Relaxed structures from a DFT study of RuO(PhEt) adsorbed on Ru(0001)

They can include metastable forms and reference structures, such as a clean host or a free molecule. Learned potentials proposed many of the starting structures, and made any amorphous part.

A slab (C8H10ORu101), relaxed in rev-vdW-DF2 with the first 50 atoms held:
120
Lattice="13.5531 0 0 -6.7765 11.7373 0 0 0 25" pbc="T T F"
Ru 0 1.565 6
Ru 2.711 1.565 6
Ru 5.421 1.565 6
Ru 8.132 1.565 6
Ru 10.842 1.565 6
Ru -1.355 3.912 6
Ru 1.355 3.912 6
Ru 4.066 3.912 6
Ru 6.777 3.912 6
Ru 9.487 3.912 6
Ru -2.711 6.26 6
Ru 0 6.26 6
Ru 2.711 6.26 6
Ru 5.421 6.26 6
Ru 8.132 6.26 6
Ru -4.066 8.607 6
Ru -1.355 8.607 6
Ru 1.355 8.607 6
Ru 4.066 8.607 6
Ru 6.776 8.607 6
Ru -5.421 10.955 6
Ru -2.711 10.955 6
Ru 0 10.955 6
Ru 2.711 10.955 6
Ru 5.421 10.955 6
Ru 1.355 0.782 8.138
Ru 4.066 0.782 8.138
Ru 6.777 0.782 8.138
Ru 9.487 0.782 8.138
Ru 12.198 0.782 8.138
Ru 0 3.13 8.138
Ru 2.711 3.13 8.138
Ru 5.421 3.13 8.138
Ru 8.132 3.13 8.138
Ru 10.843 3.13 8.138
Ru -1.355 5.477 8.138
Ru 1.355 5.477 8.138
Ru 4.066 5.477 8.138
Ru 6.777 5.477 8.138
Ru 9.487 5.477 8.138
Ru -2.711 7.825 8.138
Ru 0 7.825 8.138
Ru 2.711 7.825 8.138
Ru 5.421 7.825 8.138
Ru 8.132 7.825 8.138
Ru -4.066 10.172 8.138
Ru -1.355 10.172 8.138
Ru 1.355 10.172 8.138
Ru 4.066 10.172 8.138
Ru 6.777 10.172 8.138
Ru 0.01 1.565 10.279
Ru 2.706 1.568 10.275
Ru 5.421 1.565 10.274
Ru 8.123 1.568 10.279
Ru 10.829 1.569 10.259
Ru -1.36 3.916 10.268
Ru 1.357 3.917 10.271
Ru 4.06 3.91 10.278
Ru 6.773 3.914 10.274
Ru 9.482 3.919 10.273
Ru -2.713 6.258 10.277
Ru -0.001 6.261 10.278
Ru 2.711 6.261 10.277
Ru 5.417 6.256 10.276
Ru 8.133 6.261 10.272
Ru -4.07 8.614 10.277
Ru -1.353 8.606 10.273
Ru 1.352 8.607 10.271
Ru 4.062 8.611 10.278
Ru 6.77 8.601 10.268
Ru -5.42 10.959 10.256
Ru -2.716 10.958 10.285
Ru 0 10.953 10.275
Ru 2.711 10.953 10.284
Ru 5.423 10.951 10.28
Ru 4.089 0.787 12.339
Ru 6.767 0.774 12.344
Ru 9.451 0.794 12.337
Ru -0.003 3.15 12.34
Ru 2.689 3.107 12.342
Ru 5.413 3.134 12.341
Ru 8.131 3.136 12.34
Ru 10.841 3.13 12.336
Ru -1.359 5.475 12.341
Ru 1.36 5.483 12.344
Ru 4.06 5.474 12.343
Ru 6.772 5.483 12.34
Ru 9.48 5.487 12.344
Ru -2.705 7.825 12.337
Ru 0.001 7.822 12.343
Ru 2.711 7.831 12.339
Ru 5.423 7.803 12.335
Ru 8.133 7.809 12.334
Ru -4.029 10.151 12.341
Ru -1.351 10.171 12.341
Ru 1.353 10.17 12.34
Ru 1.317 0.795 12.422
Ru 12.164 0.897 12.369
Ru 6.784 10.123 12.414
Ru 4.042 10.165 12.372
O -6.033 11.249 13.902
Ru 5.543 11.161 14.445
H 9.528 0.35 15.137
H 4.67 7.759 15.178
H 3.044 9.61 15.168
H 7.206 7.988 15.431
C 3.837 10.246 15.569
C 3.666 11.66 15.556
H 11.359 1.856 16.001
C 11.467 0.772 16.052
H 6.547 6.492 16.119
C 5.141 8.137 16.107
C 5.019 9.637 16.101
C 6.558 7.586 16.227
C 12.662 0.184 16.527
C 6.045 10.502 16.558
H -0.053 0.821 16.812
H 4.512 7.75 16.931
H 7.003 10.088 16.87
H 7.015 7.82 17.2

A slab (C8H10ORu101), relaxed in rev-vdW-DF2 with the first 50 atoms held:
120
Lattice="13.5531 0 0 -6.7765 11.7373 0 0 0 25" pbc="T T F"
Ru 0 1.565 6
Ru 2.711 1.565 6
Ru 5.421 1.565 6
Ru 8.132 1.565 6
Ru 10.842 1.565 6
Ru -1.355 3.912 6
Ru 1.355 3.912 6
Ru 4.066 3.912 6
Ru 6.777 3.912 6
Ru 9.487 3.912 6
Ru -2.711 6.26 6
Ru 0 6.26 6
Ru 2.711 6.26 6
Ru 5.421 6.26 6
Ru 8.132 6.26 6
Ru -4.066 8.607 6
Ru -1.355 8.607 6
Ru 1.355 8.607 6
Ru 4.066 8.607 6
Ru 6.776 8.607 6
Ru -5.421 10.955 6
Ru -2.711 10.955 6
Ru 0 10.955 6
Ru 2.711 10.955 6
Ru 5.421 10.955 6
Ru 1.355 0.782 8.138
Ru 4.066 0.782 8.138
Ru 6.777 0.782 8.138
Ru 9.487 0.782 8.138
Ru 12.198 0.782 8.138
Ru 0 3.13 8.138
Ru 2.711 3.13 8.138
Ru 5.421 3.13 8.138
Ru 8.132 3.13 8.138
Ru 10.843 3.13 8.138
Ru -1.355 5.477 8.138
Ru 1.355 5.477 8.138
Ru 4.066 5.477 8.138
Ru 6.777 5.477 8.138
Ru 9.487 5.477 8.138
Ru -2.711 7.825 8.138
Ru 0 7.825 8.138
Ru 2.711 7.825 8.138
Ru 5.421 7.825 8.138
Ru 8.132 7.825 8.138
Ru -4.066 10.172 8.138
Ru -1.355 10.172 8.138
Ru 1.355 10.172 8.138
Ru 4.066 10.172 8.138
Ru 6.777 10.172 8.138
Ru 5.403 1.575 10.24
Ru 2.72 10.948 10.236
Ru 0.005 1.568 10.273
Ru 2.707 1.562 10.275
Ru 8.14 1.558 10.289
Ru 10.841 1.569 10.268
Ru -1.356 3.915 10.279
Ru 1.354 3.913 10.274
Ru 4.066 3.916 10.275
Ru 6.776 3.911 10.276
Ru 9.487 3.912 10.273
Ru -2.711 6.26 10.278
Ru -0.002 6.26 10.28
Ru 2.71 6.254 10.273
Ru 5.423 6.258 10.276
Ru 8.132 6.261 10.276
Ru -4.067 8.607 10.277
Ru -1.355 8.607 10.274
Ru 1.351 8.608 10.273
Ru 4.072 8.615 10.288
Ru 6.783 8.604 10.269
Ru 5.417 10.945 10.288
Ru -5.419 10.954 10.276
Ru -2.711 10.956 10.276
Ru 0.01 10.95 10.293
Ru 1.36 0.774 12.343
Ru 4.064 0.783 12.331
Ru 12.243 0.809 12.331
Ru -0.003 3.129 12.341
Ru 2.714 3.128 12.339
Ru 5.418 3.131 12.33
Ru 10.841 3.125 12.342
Ru -1.356 5.476 12.345
Ru 1.354 5.479 12.341
Ru 4.076 5.477 12.343
Ru 6.776 5.472 12.344
Ru 9.484 5.478 12.342
Ru -2.714 7.826 12.342
Ru 0.005 7.829 12.344
Ru 2.712 7.771 12.331
Ru 5.424 7.83 12.341
Ru 8.139 7.82 12.343
Ru -4.063 10.175 12.344
Ru 6.772 10.167 12.341
Ru 6.747 0.797 12.35
Ru 9.481 0.861 12.415
Ru 8.14 3.13 12.351
Ru 1.276 10.138 12.428
Ru 4.155 10.12 12.399
Ru -1.356 10.164 12.352
O 2.691 10.964 13.622
Ru 7.951 0.17 14.592
H 5.394 1.608 15.255
H 11.266 0.848 15.355
H 7.48 2.96 15.493
C 6.285 1.153 15.694
H 9.867 2.962 15.659
C 7.474 1.918 15.823
H -1.36 10.892 15.798
C -0.479 11.504 15.996
C 8.683 1.339 16.34
C 11.246 1.423 16.296
H 12.089 2.127 16.27
C 9.929 2.183 16.439
C 0.71 10.912 16.519
H 0.739 9.841 16.723
C 1.867 11.707 16.728
H 11.423 0.726 17.128
H 2.787 11.218 17.053
H 9.905 2.716 17.407

A slab (C8H10ORu101), relaxed in rev-vdW-DF2 with the first 50 atoms held:
120
Lattice="13.5531 0 0 -6.7765 11.7373 0 0 0 25" pbc="T T F"
Ru 0 1.565 6
Ru 2.711 1.565 6
Ru 5.421 1.565 6
Ru 8.132 1.565 6
Ru 10.842 1.565 6
Ru -1.355 3.912 6
Ru 1.355 3.912 6
Ru 4.066 3.912 6
Ru 6.777 3.912 6
Ru 9.487 3.912 6
Ru -2.711 6.26 6
Ru 0 6.26 6
Ru 2.711 6.26 6
Ru 5.421 6.26 6
Ru 8.132 6.26 6
Ru -4.066 8.607 6
Ru -1.355 8.607 6
Ru 1.355 8.607 6
Ru 4.066 8.607 6
Ru 6.776 8.607 6
Ru -5.421 10.955 6
Ru -2.711 10.955 6
Ru 0 10.955 6
Ru 2.711 10.955 6
Ru 5.421 10.955 6
Ru 1.355 0.782 8.138
Ru 4.066 0.782 8.138
Ru 6.777 0.782 8.138
Ru 9.487 0.782 8.138
Ru 12.198 0.782 8.138
Ru 0 3.13 8.138
Ru 2.711 3.13 8.138
Ru 5.421 3.13 8.138
Ru 8.132 3.13 8.138
Ru 10.843 3.13 8.138
Ru -1.355 5.477 8.138
Ru 1.355 5.477 8.138
Ru 4.066 5.477 8.138
Ru 6.777 5.477 8.138
Ru 9.487 5.477 8.138
Ru -2.711 7.825 8.138
Ru 0 7.825 8.138
Ru 2.711 7.825 8.138
Ru 5.421 7.825 8.138
Ru 8.132 7.825 8.138
Ru -4.066 10.172 8.138
Ru -1.355 10.172 8.138
Ru 1.355 10.172 8.138
Ru 4.066 10.172 8.138
Ru 6.777 10.172 8.138
Ru 5.435 1.577 10.23
Ru -0.008 1.564 10.276
Ru 2.691 1.573 10.257
Ru 8.126 1.558 10.295
Ru 10.841 1.563 10.276
Ru -1.358 3.914 10.274
Ru 1.351 3.921 10.268
Ru 4.079 3.912 10.287
Ru 6.765 3.909 10.295
Ru 9.49 3.915 10.275
Ru -2.712 6.258 10.275
Ru 0.001 6.259 10.274
Ru 2.711 6.261 10.275
Ru 5.422 6.264 10.272
Ru 8.131 6.261 10.277
Ru -4.067 8.614 10.289
Ru -1.354 8.601 10.251
Ru 1.357 8.605 10.273
Ru 4.066 8.607 10.277
Ru 6.777 8.607 10.276
Ru -5.42 10.947 10.28
Ru -2.713 10.95 10.272
Ru 0 10.959 10.294
Ru 2.716 10.955 10.272
Ru 5.424 10.954 10.28
Ru 1.335 0.798 12.334
Ru 3.998 0.788 12.317
Ru 9.472 0.778 12.347
Ru 12.201 0.784 12.345
Ru 0.005 3.127 12.34
Ru 10.843 3.122 12.341
Ru 2.662 3.156 12.326
Ru 8.179 3.162 12.342
Ru -1.352 5.476 12.335
Ru 1.36 5.478 12.34
Ru 4.079 5.469 12.341
Ru 6.777 5.472 12.344
Ru 9.478 5.482 12.342
Ru -2.713 7.808 12.34
Ru 0.006 7.837 12.337
Ru 2.713 7.819 12.341
Ru 5.421 7.829 12.344
Ru 8.128 7.823 12.343
Ru 1.373 10.174 12.346
Ru 4.078 10.169 12.343
Ru 6.78 10.167 12.346
Ru 6.849 0.72 12.431
Ru 5.415 3.18 12.408
Ru -1.326 10.129 12.376
Ru -4.03 10.197 12.387
O 5.395 1.408 13.649
Ru -2.277 11.372 14.516
H -2.595 7.805 14.737
H -0.075 8.187 15.01
H -4.461 9.443 15.217
H -0.621 6.584 15.548
H 1.77 0.121 15.627
C -3.696 10.109 15.625
C -2.139 8.116 15.707
C -0.69 7.66 15.764
C -2.389 9.588 15.893
C -4.014 11.479 15.876
C 3.751 0.608 16.404
C -1.392 10.483 16.383
H 3.537 1.669 16.535
H -2.735 7.581 16.47
H -0.373 10.133 16.537
C 5.066 0.111 16.616
H -0.239 7.835 16.753
H 5.86 0.801 16.905

A slab (C8H10ORu101), relaxed in rev-vdW-DF2 with the first 50 atoms held:
120
Lattice="13.5531 0 0 -6.7765 11.7373 0 0 0 25" pbc="T T F"
Ru 0 1.565 6
Ru 2.711 1.565 6
Ru 5.421 1.565 6
Ru 8.132 1.565 6
Ru 10.842 1.565 6
Ru -1.355 3.912 6
Ru 1.355 3.912 6
Ru 4.066 3.912 6
Ru 6.777 3.912 6
Ru 9.487 3.912 6
Ru -2.711 6.26 6
Ru 0 6.26 6
Ru 2.711 6.26 6
Ru 5.421 6.26 6
Ru 8.132 6.26 6
Ru -4.066 8.607 6
Ru -1.355 8.607 6
Ru 1.355 8.607 6
Ru 4.066 8.607 6
Ru 6.776 8.607 6
Ru -5.421 10.955 6
Ru -2.711 10.955 6
Ru 0 10.955 6
Ru 2.711 10.955 6
Ru 5.421 10.955 6
Ru 1.355 0.782 8.138
Ru 4.066 0.782 8.138
Ru 6.777 0.782 8.138
Ru 9.487 0.782 8.138
Ru 12.198 0.782 8.138
Ru 0 3.13 8.138
Ru 2.711 3.13 8.138
Ru 5.421 3.13 8.138
Ru 8.132 3.13 8.138
Ru 10.843 3.13 8.138
Ru -1.355 5.477 8.138
Ru 1.355 5.477 8.138
Ru 4.066 5.477 8.138
Ru 6.777 5.477 8.138
Ru 9.487 5.477 8.138
Ru -2.711 7.825 8.138
Ru 0 7.825 8.138
Ru 2.711 7.825 8.138
Ru 5.421 7.825 8.138
Ru 8.132 7.825 8.138
Ru -4.066 10.172 8.138
Ru -1.355 10.172 8.138
Ru 1.355 10.172 8.138
Ru 4.066 10.172 8.138
Ru 6.777 10.172 8.138
Ru 9.486 3.896 10.239
Ru -4.069 8.618 10.237
Ru -0.002 1.568 10.275
Ru 2.71 1.574 10.269
Ru 5.422 1.567 10.275
Ru 8.128 1.565 10.274
Ru 10.845 1.566 10.275
Ru -1.357 3.915 10.278
Ru 1.355 3.912 10.276
Ru 4.064 3.912 10.275
Ru 6.778 3.913 10.275
Ru -2.713 6.27 10.292
Ru 0 6.262 10.274
Ru 2.711 6.26 10.278
Ru 5.419 6.262 10.272
Ru 8.135 6.271 10.296
Ru -1.352 8.606 10.266
Ru 1.358 8.605 10.278
Ru 4.063 8.606 10.278
Ru 6.776 8.605 10.275
Ru -5.413 10.956 10.289
Ru -2.721 10.955 10.287
Ru 0.005 10.959 10.272
Ru 2.71 10.955 10.274
Ru 5.415 10.958 10.272
Ru 1.363 0.781 12.339
Ru 4.06 0.779 12.339
Ru 6.773 0.79 12.343
Ru 9.487 0.787 12.338
Ru 12.203 0.789 12.342
Ru -0.007 3.131 12.345
Ru 2.712 3.138 12.343
Ru 5.423 3.127 12.34
Ru 8.135 3.123 12.33
Ru 10.844 3.126 12.331
Ru 1.356 5.473 12.341
Ru 4.064 5.474 12.34
Ru 6.765 5.479 12.346
Ru -0.005 7.825 12.343
Ru 2.71 7.825 12.346
Ru 5.428 7.826 12.343
Ru -1.308 10.197 12.329
Ru 1.355 10.168 12.34
Ru 4.069 10.169 12.34
Ru 6.726 10.201 12.332
Ru 9.482 5.444 12.361
Ru -1.348 5.484 12.352
Ru -2.635 7.78 12.417
Ru 8.065 7.774 12.433
Ru -4.067 10.271 12.398
O -4.059 8.589 13.62
Ru 9.571 6.808 14.597
H 6.895 4.456 15.001
H 9.316 3.893 15.279
H -1.933 4.843 15.471
C 9.454 4.889 15.709
H 6.209 5.921 15.72
C -2.788 5.428 15.813
C 6.927 5.104 15.898
C 8.309 5.671 16.04
C -2.596 6.743 16.336
H -1.594 7.17 16.387
C 8.518 6.996 16.541
C -3.723 7.506 16.728
H 7.651 7.625 16.755
H 5.509 3.865 16.983
H -3.588 8.54 17.05
C 6.514 4.287 17.128
H 7.211 3.453 17.299
H 6.499 4.91 18.035
